Relaxed structures from a DFT study of EtNH2 adsorbed on bare CoSi2(111), ending in a Si-Co-Si trilayer

They can include metastable forms and reference structures, such as a clean host or a free molecule. Learned potentials proposed many of the starting structures, and made any amorphous part.

A slab (C2Co27H7NSi54), relaxed in r2SCAN+rVV10 with the first 27 atoms held:
91
Lattice="11.2586 0 0 -5.6293 9.7502 0 0 0 29" pbc="T T F"
Si 0 0 5
Si 3.753 0 5
Si 7.506 0 5
Si -1.876 3.25 5
Si 1.876 3.25 5
Si 5.629 3.25 5
Si -3.753 6.5 5
Si 0 6.5 5
Si 3.753 6.5 5
Co 0 2.167 5.766
Co 3.753 2.167 5.766
Co 7.506 2.167 5.766
Co -1.876 5.417 5.766
Co 1.876 5.417 5.766
Co 5.629 5.417 5.766
Co -3.753 8.667 5.766
Co 0 8.667 5.766
Co 3.753 8.667 5.766
Si 1.876 1.083 6.532
Si 5.629 1.083 6.532
Si 9.382 1.083 6.532
Si 0 4.333 6.532
Si 3.753 4.333 6.532
Si 7.506 4.333 6.532
Si -1.876 7.583 6.532
Si 1.876 7.583 6.532
Si 5.629 7.583 6.532
Si 0 2.15 8.042
Si 3.76 2.151 8.043
Si 7.511 2.163 8.04
Si -1.884 5.417 8.041
Si 1.884 5.412 8.047
Si 5.646 5.418 8.043
Si -3.753 8.667 8.03
Si -0.004 8.673 8.041
Si 3.767 8.674 8.041
Co 1.879 1.068 8.836
Co -0.002 4.324 8.843
Co 3.766 4.325 8.846
Co -1.888 7.59 8.832
Co 1.883 7.589 8.843
Co 5.644 7.589 8.836
Co 5.639 1.079 8.855
Co 9.384 1.081 8.858
Co 7.513 4.327 8.855
Si -0.004 6.502 9.549
Si 3.757 0 9.639
Si 1.881 3.239 9.579
Si 5.644 3.241 9.646
Si -3.751 6.496 9.638
Si 3.764 6.501 9.578
Si -5.626 9.748 9.647
Si 7.512 0.005 9.654
Si 9.38 3.241 9.652
Si 1.883 1.059 11.126
Si 5.643 1.075 11.149
Si -0.005 4.316 11.149
Si 3.787 4.313 11.149
Si 7.518 4.326 11.149
Si -1.898 7.596 11.12
Si 1.89 7.593 11.148
Si 5.654 7.59 11.126
Si 9.392 1.076 11.153
Co -0.012 6.507 11.808
Co 1.888 3.238 11.853
Co -3.749 6.502 11.938
Co 3.771 6.495 11.851
Co -5.618 9.743 11.949
Co -1.876 9.745 11.94
Co -1.865 3.243 11.962
Co 5.646 3.24 11.953
Co 1.887 9.74 11.965
Si 1.878 5.414 12.483
Si 0.023 2.161 12.574
Si 3.751 2.162 12.561
Si 7.514 2.16 12.609
Si -1.87 5.429 12.551
Si 5.632 5.421 12.561
Si 3.77 8.647 12.575
Si -3.749 8.664 12.611
Si -0.008 8.653 12.553
N 1.68 5.58 14.401
H 0.721 5.296 14.616
H 1.725 6.585 14.585
H 3.647 5.115 14.908
H 2.498 3.789 15.076
C 2.651 4.851 15.27
C 2.465 5.205 16.729
H 2.631 6.271 16.903
H 1.463 4.948 17.079
H 3.183 4.653 17.336

A slab (C2Co27H7NSi54), relaxed in r2SCAN+rVV10 with the first 27 atoms held:
91
Lattice="11.2586 0 0 -5.6293 9.7502 0 0 0 29" pbc="T T F"
Si 0 0 5
Si 3.753 0 5
Si 7.506 0 5
Si -1.876 3.25 5
Si 1.876 3.25 5
Si 5.629 3.25 5
Si -3.753 6.5 5
Si 0 6.5 5
Si 3.753 6.5 5
Co 0 2.167 5.766
Co 3.753 2.167 5.766
Co 7.506 2.167 5.766
Co -1.876 5.417 5.766
Co 1.876 5.417 5.766
Co 5.629 5.417 5.766
Co -3.753 8.667 5.766
Co 0 8.667 5.766
Co 3.753 8.667 5.766
Si 1.876 1.083 6.532
Si 5.629 1.083 6.532
Si 9.382 1.083 6.532
Si 0 4.333 6.532
Si 3.753 4.333 6.532
Si 7.506 4.333 6.532
Si -1.876 7.583 6.532
Si 1.876 7.583 6.532
Si 5.629 7.583 6.532
Si 0.007 2.166 8.031
Si 3.747 2.173 8.041
Si 7.518 2.172 8.041
Si -1.875 5.4 8.042
Si 1.884 5.4 8.042
Si 5.634 5.412 8.04
Si -3.761 8.667 8.042
Si 0.001 8.662 8.048
Si 3.768 8.667 8.042
Co 1.87 1.088 8.835
Co 5.631 1.088 8.842
Co 9.402 1.089 8.834
Co 0.006 4.317 8.836
Co -1.881 7.574 8.844
Co 1.887 7.574 8.845
Co 3.761 4.331 8.857
Co 7.507 4.329 8.855
Co 5.632 7.576 8.854
Si 3.75 0 9.575
Si 7.517 0.002 9.553
Si -1.871 3.249 9.64
Si 1.883 3.247 9.645
Si 0.003 6.489 9.578
Si 7.5 6.49 9.646
Si -5.622 9.745 9.639
Si 5.633 3.254 9.653
Si 3.765 6.49 9.651
Si 1.871 1.088 11.124
Si 5.636 1.092 11.147
Si 9.422 1.094 11.122
Si 0.012 4.307 11.126
Si 7.512 4.323 11.149
Si -1.892 7.561 11.147
Si 5.636 7.575 11.149
Si 3.763 4.325 11.153
Si 1.9 7.566 11.15
Co 7.534 0.006 11.813
Co -1.878 9.743 11.848
Co 0.012 0 11.938
Co -1.861 3.244 11.942
Co 1.881 3.241 11.947
Co 0.004 6.486 11.851
Co 5.635 3.239 11.964
Co 3.758 6.492 11.961
Co 7.506 6.489 11.953
Si 0.011 8.662 12.484
Si 3.747 2.145 12.573
Si 0.007 2.162 12.611
Si 7.525 2.152 12.556
Si -1.863 5.41 12.561
Si 1.865 5.411 12.572
Si 5.632 5.409 12.609
Si -3.744 8.67 12.56
Si 3.758 8.677 12.553
N 0.208 8.814 14.403
H 5.808 0.068 14.596
H 1.163 8.514 14.615
H -1.764 8.388 14.922
H -0.648 7.031 15.05
C -0.772 8.092 15.268
C -0.562 8.408 16.732
H -0.699 9.473 16.931
H 0.436 8.118 17.065
H -1.288 7.861 17.334

A slab (C2Co27H7NSi54), relaxed in r2SCAN+rVV10 with the first 27 atoms held:
91
Lattice="11.2586 0 0 -5.6293 9.7502 0 0 0 29" pbc="T T F"
Si 0 0 5
Si 3.753 0 5
Si 7.506 0 5
Si -1.876 3.25 5
Si 1.876 3.25 5
Si 5.629 3.25 5
Si -3.753 6.5 5
Si 0 6.5 5
Si 3.753 6.5 5
Co 0 2.167 5.766
Co 3.753 2.167 5.766
Co 7.506 2.167 5.766
Co -1.876 5.417 5.766
Co 1.876 5.417 5.766
Co 5.629 5.417 5.766
Co -3.753 8.667 5.766
Co 0 8.667 5.766
Co 3.753 8.667 5.766
Si 1.876 1.083 6.532
Si 5.629 1.083 6.532
Si 9.382 1.083 6.532
Si 0 4.333 6.532
Si 3.753 4.333 6.532
Si 7.506 4.333 6.532
Si -1.876 7.583 6.532
Si 1.876 7.583 6.532
Si 5.629 7.583 6.532
Si 0.006 2.193 8.049
Si 3.758 2.165 8.033
Si 7.506 2.166 8.034
Si -1.872 5.414 8.03
Si 1.88 5.412 8.029
Si 5.632 5.411 8.034
Si 3.732 8.65 8.05
Si -3.724 8.652 8.05
Si 0.003 8.664 8.03
Co 1.884 1.083 8.832
Co 5.631 1.078 8.831
Co 9.384 1.082 8.83
Co 3.754 4.33 8.831
Co 7.512 4.332 8.831
Co 5.634 7.579 8.829
Co 0.005 4.371 8.887
Co -1.838 7.561 8.887
Co 1.845 7.559 8.884
Si -1.874 3.247 9.628
Si 1.883 3.246 9.632
Si 5.633 3.247 9.614
Si -3.751 6.496 9.628
Si 3.759 6.495 9.623
Si -5.625 9.748 9.611
Si -1.872 9.749 9.631
Si 1.878 9.749 9.623
Si 0.005 6.498 9.757
Si 1.887 1.081 11.122
Si 5.636 1.104 11.111
Si 9.389 1.079 11.12
Si 3.783 4.314 11.11
Si 7.488 4.313 11.108
Si 5.638 7.576 11.12
Si 0.009 4.358 11.184
Si -1.844 7.565 11.185
Si 1.859 7.563 11.184
Co -1.863 3.24 11.924
Co 1.875 3.24 11.931
Co 5.635 3.245 11.917
Co -3.749 6.505 11.924
Co 3.762 6.503 11.916
Co -5.622 9.746 11.903
Co -1.878 9.743 11.93
Co 1.89 9.743 11.916
Co 0.015 6.502 12.344
Si -1.988 5.347 12.53
Si 1.992 5.349 12.54
Si 0.004 8.79 12.542
Si 0.003 2.135 12.571
Si 3.761 2.167 12.593
Si 7.506 2.163 12.587
Si 5.631 5.409 12.587
Si -3.774 8.677 12.571
Si 3.783 8.679 12.561
N -0.053 6.439 14.421
H -0.089 5.448 14.66
H -0.962 6.814 14.692
H 1.96 6.746 14.918
H 0.937 8.158 15.09
C 0.984 7.082 15.275
C 0.788 6.755 16.741
H 0.864 5.68 16.919
H -0.186 7.097 17.1
H 1.557 7.247 17.339

A slab (C2Co27H7NSi54), relaxed in rev-vdW-DF2 with the first 27 atoms held:
91
Lattice="11.3464 0 0 -5.6732 9.8263 0 0 0 29.2262" pbc="T T F"
Si 0 0 5.039
Si 3.782 0 5.039
Si 7.564 0 5.039
Si -1.891 3.275 5.039
Si 1.891 3.275 5.039
Si 5.673 3.275 5.039
Si -3.782 6.551 5.039
Si 0 6.551 5.039
Si 3.782 6.551 5.039
Co 0 2.184 5.811
Co 3.782 2.184 5.811
Co 7.565 2.184 5.811
Co -1.891 5.459 5.811
Co 1.891 5.459 5.811
Co 5.673 5.459 5.811
Co -3.782 8.735 5.811
Co 0 8.735 5.811
Co 3.782 8.735 5.811
Si 1.891 1.091 6.583
Si 5.673 1.091 6.583
Si 9.455 1.091 6.583
Si 0 4.367 6.583
Si 3.782 4.367 6.583
Si 7.564 4.367 6.583
Si -1.891 7.642 6.583
Si 1.891 7.642 6.583
Si 5.673 7.642 6.583
Si -0.002 2.184 8.09
Si 3.776 2.19 8.103
Si 7.58 2.192 8.103
Si -1.891 5.441 8.103
Si 1.897 5.441 8.105
Si 5.679 5.455 8.102
Si -3.791 8.736 8.103
Si 0.007 8.73 8.113
Si 3.8 8.737 8.105
Co 1.876 1.1 8.903
Co 5.681 1.1 8.913
Co 9.472 1.098 8.908
Co 0.002 4.349 8.908
Co 3.791 4.363 8.928
Co 7.567 4.365 8.932
Co -1.895 7.632 8.913
Co 1.907 7.633 8.915
Co 5.681 7.637 8.928
Si 3.778 0.002 9.628
Si 7.576 0.001 9.659
Si -1.887 3.273 9.736
Si 1.895 3.275 9.728
Si 5.68 3.283 9.74
Si 0.005 6.539 9.658
Si 3.799 6.54 9.733
Si 7.561 6.541 9.74
Si 5.674 9.822 9.728
Si 1.868 1.104 11.212
Si 5.686 1.107 11.237
Si 9.479 1.098 11.219
Si 0.005 4.342 11.219
Si 3.795 4.359 11.243
Si 7.574 4.361 11.247
Si -1.899 7.624 11.237
Si 1.93 7.62 11.237
Si 5.686 7.635 11.243
Co 3.769 0.007 11.902
Co 0.013 6.539 11.947
Co 1.906 9.82 11.949
Co 0.003 0.001 12.046
Co 1.891 3.271 12.046
Co -1.881 3.269 12.056
Co 5.684 3.268 12.069
Co -3.771 6.544 12.068
Co 3.8 6.54 12.058
Si 0 8.734 12.586
Si 0.004 2.181 12.745
Si 3.775 2.17 12.688
Si 7.579 2.163 12.71
Si -1.867 5.456 12.709
Si 1.888 5.456 12.695
Si 5.682 5.454 12.749
Si -3.774 8.747 12.688
Si 3.782 8.738 12.697
N -0.227 8.864 14.531
H 5.365 0.047 14.734
H -1.155 8.458 14.729
H 0.86 7.174 15.112
H 1.776 8.694 15.107
C 0.818 8.236 15.397
C 0.522 8.42 16.874
H 0.487 9.485 17.148
H -0.437 7.957 17.152
H 1.31 7.944 17.473

A slab (C2Co27H7NSi54), relaxed in vdW-DF2 with the first 27 atoms held:
91
Lattice="11.6053 0 0 -5.8027 10.0505 0 0 0 29.8932" pbc="T T F"
Si 0 0 5.154
Si 3.869 0 5.154
Si 7.737 0 5.154
Si -1.934 3.35 5.154
Si 1.934 3.35 5.154
Si 5.802 3.35 5.154
Si -3.869 6.7 5.154
Si 0 6.7 5.154
Si 3.869 6.7 5.154
Co 0 2.234 5.944
Co 3.869 2.234 5.944
Co 7.737 2.234 5.944
Co -1.934 5.584 5.944
Co 1.934 5.584 5.944
Co 5.802 5.584 5.944
Co -3.869 8.934 5.944
Co 0 8.934 5.944
Co 3.869 8.934 5.944
Si 1.934 1.116 6.733
Si 5.802 1.116 6.733
Si 9.671 1.116 6.733
Si 0 4.466 6.733
Si 3.869 4.466 6.733
Si 7.737 4.466 6.733
Si -1.934 7.817 6.733
Si 1.934 7.817 6.733
Si 5.802 7.817 6.733
Si -0.001 2.235 8.264
Si 3.859 2.238 8.284
Si 7.76 2.24 8.284
Si -1.928 5.561 8.284
Si 1.939 5.562 8.285
Si 5.81 5.58 8.284
Si -3.877 8.94 8.284
Si 0.01 8.928 8.3
Si 3.89 8.941 8.286
Co 1.915 1.128 9.11
Co 5.812 1.127 9.119
Co 9.693 1.125 9.115
Co 0.004 4.445 9.115
Co 3.877 4.461 9.138
Co 7.743 4.463 9.14
Co -1.938 7.803 9.119
Co 1.954 7.805 9.121
Co 5.812 7.813 9.138
Si 3.863 0.003 9.836
Si 7.751 0.002 9.877
Si 0.006 6.688 9.881
Si -1.927 3.347 9.977
Si 1.938 3.349 9.969
Si 5.811 3.36 9.973
Si 3.89 6.688 9.97
Si 7.733 6.688 9.973
Si -5.8 10.048 9.968
Si 1.912 1.131 11.479
Si 5.821 1.14 11.507
Si 9.699 1.123 11.486
Si 0.01 4.442 11.486
Si 3.885 4.455 11.512
Si 7.752 4.458 11.514
Si -1.945 7.79 11.507
Si 1.991 7.784 11.504
Si 5.822 7.809 11.512
Co 3.86 0.005 12.155
Co 0.019 6.693 12.218
Co 1.952 10.039 12.212
Co 0.007 0.001 12.331
Co -1.919 3.343 12.341
Co 1.937 3.346 12.332
Co 5.819 3.344 12.346
Co -3.855 6.689 12.347
Co 3.897 6.684 12.34
Si 0.001 8.935 12.868
Si 3.866 2.22 13.001
Si 7.752 2.211 13.026
Si -1.907 5.584 13.028
Si 1.934 5.585 13.018
Si -3.857 8.943 13.001
Si 3.869 8.934 13.014
Si 0.006 2.23 13.066
Si 5.816 5.576 13.073
N -0.231 9.081 14.891
H 5.451 0.03 15.086
H -1.133 8.642 15.101
H 0.938 7.449 15.519
H 1.779 9.001 15.502
C 0.85 8.503 15.783
C 0.534 8.691 17.269
H -0.396 8.188 17.545
H 0.444 9.75 17.525
H 1.339 8.267 17.872
